Crystal record: Mg2LaCuP3 (P63/mmc)

Mg2LaCuP3 was modelled from Mg2LaZnP3 (P63/mmc; itself a constructed crystal) by replacing Zn by Cu.

Method
We optimised the atoms and lattice with plane-wave r2SCAN, keeping the symmetry. For comparison we relaxed it with the hybrid HSE06 and PBEsol.

Computing times, on virtual CPUs of a shared AMD EPYC server
Method | k-points | One run
r2SCAN | 9×9×2 | 68 s on 1 CPU
PBEsol | 9×9×2 | 38 s on 1 CPU
r2SCAN+SOC | 9×9×2 | 87 s on 2 CPUs
HSE06 | 9×9×2 | 68 s on 8 CPUs
One run is the wall time to compute the 14-atom cell from scratch, at fixed geometry with those k-points, plus any analysis of its bands, orbitals and charges, which differs between methods.

The formation energy's elemental references include orthorhombic P. HSE06 tends to make a metal's bands too wide and its moments too large, so a GGA is often nearer to measurement. The density of states is a broadened average over interpolated bands, and can be 20% or more from the value at the Fermi level itself.

Structure
The crystal is hexagonal (P63/mmc). Its primitive cell in extended XYZ format, in Å:
14
Lattice="4.054 0 0 -2.027 3.5109 0 0 0 21.8486" pbc="T T T"
Mg 0 2.341 13.853
Mg 2.027 1.17 7.996
Mg 2.027 1.17 2.929
Mg 0 2.341 18.92
P 0 2.341 16.386
P 2.027 1.17 5.462
P 0 2.341 1.82
P 2.027 1.17 20.029
P 2.027 1.17 12.744
P 0 2.341 9.104
Cu 0 2.341 5.462
Cu 2.027 1.17 16.386
La 0 0 0
La 0 0 10.924

Stability
At 0 K, r2SCAN finds no imaginary vibration at the zone centre.

Properties
Property | Method and value
Formation energy (eV/atom) | r2SCAN gives −0.831, HSE06 gives −0.787, PBEsol gives −0.678
Volume per atom (Å³) | r2SCAN gives 22.21, HSE06 gives 22.23, PBEsol gives 21.67
Bulk modulus (GPa) | HSE06 gives 69, PBEsol gives 70
Density of states within 0.4 eV of E_F (states/eV per atom) | r2SCAN gives 0.37, HSE06 gives 0.26, PBEsol gives 0.40
Shear modulus (GPa) | PBEsol gives 20
Debye temperature from elasticity (K) | PBEsol gives 275

It has no band gap in r2SCAN, and the states at the Fermi level are mainly P p. It has none in HSE06 either.